Relaxed structures from a DFT study of the etch step CF4(g) → CF3 (on 1 O) + F (on 1 Hf) (CF4 breaking its C-F bond) on bare amorphous HfO2

They can include metastable forms and reference structures, such as a clean host or a free molecule. Learned potentials proposed many of the starting structures, and made any amorphous part.

A slab (CF4H6Hf28O59), relaxed in r2SCAN+rVV10 with the first 49 atoms held:
98
Lattice="11.0452 0 0 -0.3012 10.8186 0 0 0 27.5" pbc="T T F"
H 3.936 6.808 6
O 4.147 7.473 6.655
H 0.503 1.544 7.021
H 2.618 3.776 7.005
O 1.034 0.885 7.479
O 1.971 3.436 7.627
H 6.892 8.544 7.691
O 1.544 9.102 7.869
O 9.528 8.735 8.066
Hf 3.057 7.979 8.209
H 4.377 10.627 8.22
O 2.018 6.307 8.3
O 4.565 9.685 8.312
O 6.901 8.257 8.61
Hf -0.088 9.996 8.559
O 10.165 4.413 8.75
Hf 2.333 1.742 8.914
O 4.261 1.958 8.916
Hf 1.026 4.792 8.981
H 6.879 6.044 8.958
O 9.872 0.572 9.287
O 6.962 5.309 9.578
O 7.571 2.533 9.751
Hf 8.725 8.243 9.782
O 1.72 0.124 9.932
Hf 5.617 9.168 10.042
O 1.548 3.061 10.13
Hf 8.717 4.309 10.109
O 3.958 7.954 10.117
Hf 5.618 2.347 10.356
O 9.403 6.454 10.389
O 10.53 9.066 10.431
O 5.564 0.263 10.567
Hf 8.797 1.012 10.78
O 7.66 9.826 10.836
O 0.983 5.385 10.872
O 5.046 4.194 10.951
O 6.887 7.56 10.973
O 9.74 2.813 11.215
Hf 6.206 5.764 11.69
O 1.466 8.172 11.661
Hf 0.733 10.249 11.7
Hf -0.152 6.857 11.828
Hf 0.517 3.438 11.92
O 7.726 4.499 11.956
O 4.279 2.079 12.061
O 6.846 1.814 12.203
Hf 3.387 7.977 12.179
O 5.192 9.052 12.168
O 9.951 0.176 12.289
O 4.139 6.126 12.339
O 0.991 1.495 12.372
O 2.83 10.191 12.497
Hf 5.111 0.281 12.63
O 10.292 5.049 12.591
Hf 3.979 3.955 12.735
Hf 7.381 8.724 12.75
O 9.421 8.082 12.853
O 2.006 4.168 13.191
O 6.749 6.899 13.415
O 5.723 4.436 13.642
O 6.662 10.438 13.582
Hf 7.407 3.091 13.651
O 0.483 9.904 13.777
O 0.49 6.817 13.892
Hf 10.747 1.031 14.024
O -0.076 3.122 14.183
O 3.056 8.136 14.263
O 8.751 1.657 14.404
O 4.445 0.315 14.509
O 3.76 2.965 14.582
Hf 10.314 5.112 14.572
O 8.343 4.69 14.704
Hf 10.237 8.568 14.807
O 7.925 8.667 14.944
Hf 2.343 10.193 14.899
O 1.542 1.262 15.091
Hf 1.887 3.317 15.074
O 6.271 2.468 15.19
Hf 7.536 6.524 15.203
Hf 1.963 6.802 15.287
Hf 7.642 10.778 15.273
O 9.679 10.444 15.454
O 3.35 5.303 15.589
O 9.547 6.767 15.613
Hf 5.05 4.183 15.807
O 0.845 4.988 15.816
O 0.991 8.442 15.937
Hf 4.935 1.079 16.331
O 6.239 5.726 16.361
O 6.641 0.131 16.699
O 3.097 10.648 16.667
F 10.535 2.302 17.17
O 4.55 2.858 17.17
F 1.59 2.744 17.52
C 0.503 2.079 18.003
F 0.768 0.808 18.073
F 0.223 2.573 19.185

A slab (CF4H6Hf28O59), relaxed in r2SCAN+rVV10 with the first 49 atoms held:
98
Lattice="11.0452 0 0 -0.3012 10.8186 0 0 0 27.5" pbc="T T F"
H 3.936 6.808 6
O 4.147 7.473 6.655
H 0.503 1.544 7.021
H 2.618 3.776 7.005
O 1.034 0.885 7.479
O 1.971 3.436 7.627
H 6.892 8.544 7.691
O 1.544 9.102 7.869
O 9.528 8.735 8.066
Hf 3.057 7.979 8.209
H 4.377 10.627 8.22
O 2.018 6.307 8.3
O 4.565 9.685 8.312
O 6.901 8.257 8.61
Hf -0.088 9.996 8.559
O 10.165 4.413 8.75
Hf 2.333 1.742 8.914
O 4.261 1.958 8.916
Hf 1.026 4.792 8.981
H 6.879 6.044 8.958
O 9.872 0.572 9.287
O 6.962 5.309 9.578
O 7.571 2.533 9.751
Hf 8.725 8.243 9.782
O 1.72 0.124 9.932
Hf 5.617 9.168 10.042
O 1.548 3.061 10.13
Hf 8.717 4.309 10.109
O 3.958 7.954 10.117
Hf 5.618 2.347 10.356
O 9.403 6.454 10.389
O 10.53 9.066 10.431
O 5.564 0.263 10.567
Hf 8.797 1.012 10.78
O 7.66 9.826 10.836
O 0.983 5.385 10.872
O 5.046 4.194 10.951
O 6.887 7.56 10.973
O 9.74 2.813 11.215
Hf 6.206 5.764 11.69
O 1.466 8.172 11.661
Hf 0.733 10.249 11.7
Hf -0.152 6.857 11.828
Hf 0.517 3.438 11.92
O 7.726 4.499 11.956
O 4.279 2.079 12.061
O 6.846 1.814 12.203
Hf 3.387 7.977 12.179
O 5.192 9.052 12.168
O 9.953 0.185 12.288
O 4.148 6.129 12.336
O 0.997 1.5 12.382
O 2.829 10.184 12.491
Hf 5.1 0.28 12.631
O 10.298 5.052 12.599
Hf 3.983 3.96 12.728
Hf 7.376 8.724 12.752
O 9.422 8.082 12.85
O 2.008 4.164 13.178
O 6.751 6.896 13.414
Hf 7.414 3.091 13.647
O 5.731 4.431 13.636
O 6.656 10.441 13.582
O 0.476 9.924 13.771
O 0.506 6.811 13.911
Hf 10.747 1.037 14.031
O -0.072 3.128 14.187
O 3.056 8.133 14.273
O 8.751 1.659 14.406
O 4.429 0.302 14.511
O 3.771 2.945 14.549
Hf 10.335 5.12 14.584
O 8.362 4.692 14.693
Hf 10.235 8.575 14.802
O 7.913 8.666 14.945
Hf 2.318 10.177 14.913
Hf 1.905 3.321 15.046
O 1.539 1.277 15.129
O 6.278 2.464 15.196
Hf 7.544 6.516 15.198
Hf 1.982 6.815 15.33
Hf 7.632 10.78 15.274
O 9.667 10.447 15.446
O 3.373 5.298 15.503
O 9.551 6.771 15.618
Hf 5.056 4.163 15.781
O 0.873 4.97 15.841
O 0.973 8.496 15.901
Hf 4.911 1.063 16.325
O 6.256 5.692 16.352
O 6.623 0.125 16.698
O 3.102 10.603 16.677
O 4.476 2.851 17.134
F 4.843 8.135 17.135
F 2.851 7.363 17.547
C 4.076 7.678 18.093
F 4.568 6.583 18.618
F 3.876 8.583 19.013

A slab (CF4H6Hf28O59), relaxed in r2SCAN+rVV10 with the first 49 atoms held:
98
Lattice="11.0452 0 0 -0.3012 10.8186 0 0 0 27.5" pbc="T T F"
H 3.936 6.808 6
O 4.147 7.473 6.655
H 0.503 1.544 7.021
H 2.618 3.776 7.005
O 1.034 0.885 7.479
O 1.971 3.436 7.627
H 6.892 8.544 7.691
O 1.544 9.102 7.869
O 9.528 8.735 8.066
Hf 3.057 7.979 8.209
H 4.377 10.627 8.22
O 2.018 6.307 8.3
O 4.565 9.685 8.312
O 6.901 8.257 8.61
Hf -0.088 9.996 8.559
O 10.165 4.413 8.75
Hf 2.333 1.742 8.914
O 4.261 1.958 8.916
Hf 1.026 4.792 8.981
H 6.879 6.044 8.958
O 9.872 0.572 9.287
O 6.962 5.309 9.578
O 7.571 2.533 9.751
Hf 8.725 8.243 9.782
O 1.72 0.124 9.932
Hf 5.617 9.168 10.042
O 1.548 3.061 10.13
Hf 8.717 4.309 10.109
O 3.958 7.954 10.117
Hf 5.618 2.347 10.356
O 9.403 6.454 10.389
O 10.53 9.066 10.431
O 5.564 0.263 10.567
Hf 8.797 1.012 10.78
O 7.66 9.826 10.836
O 0.983 5.385 10.872
O 5.046 4.194 10.951
O 6.887 7.56 10.973
O 9.74 2.813 11.215
Hf 6.206 5.764 11.69
O 1.466 8.172 11.661
Hf 0.733 10.249 11.7
Hf -0.152 6.857 11.828
Hf 0.517 3.438 11.92
O 7.726 4.499 11.956
O 4.279 2.079 12.061
O 6.846 1.814 12.203
Hf 3.387 7.977 12.179
O 5.192 9.052 12.168
O 9.953 0.184 12.29
O 4.148 6.13 12.334
O 0.996 1.499 12.382
O 2.828 10.187 12.493
Hf 5.105 0.281 12.629
O 10.298 5.053 12.602
Hf 3.984 3.958 12.73
Hf 7.38 8.726 12.751
O 9.423 8.084 12.852
O 2.009 4.162 13.172
O 6.753 6.897 13.414
Hf 7.415 3.093 13.647
O 5.732 4.434 13.635
O 6.66 10.442 13.581
O 0.48 9.92 13.775
O 0.502 6.813 13.911
Hf 10.752 1.04 14.034
O -0.071 3.131 14.19
O 3.052 8.132 14.266
O 8.752 1.661 14.407
O 4.437 0.299 14.509
O 3.776 2.93 14.546
Hf 10.327 5.12 14.588
O 8.351 4.695 14.704
Hf 10.235 8.573 14.806
O 7.915 8.668 14.944
Hf 2.325 10.185 14.904
Hf 1.912 3.335 15.045
O 1.545 1.28 15.125
O 6.279 2.472 15.198
Hf 7.533 6.523 15.203
Hf 1.98 6.814 15.321
Hf 7.635 10.782 15.273
O 9.67 10.447 15.448
O 3.341 5.254 15.472
O 9.545 6.773 15.621
Hf 5.051 4.166 15.778
O 0.862 4.977 15.845
O 0.975 8.478 15.918
Hf 4.912 1.069 16.322
O 6.215 5.728 16.348
O 6.624 0.132 16.694
O 3.104 10.607 16.672
O 4.478 2.855 17.134
F 3.269 7.39 17.321
C 3.256 7.957 18.578
F 2.147 8.622 18.731
F 4.307 8.724 18.679
F 3.324 6.963 19.44
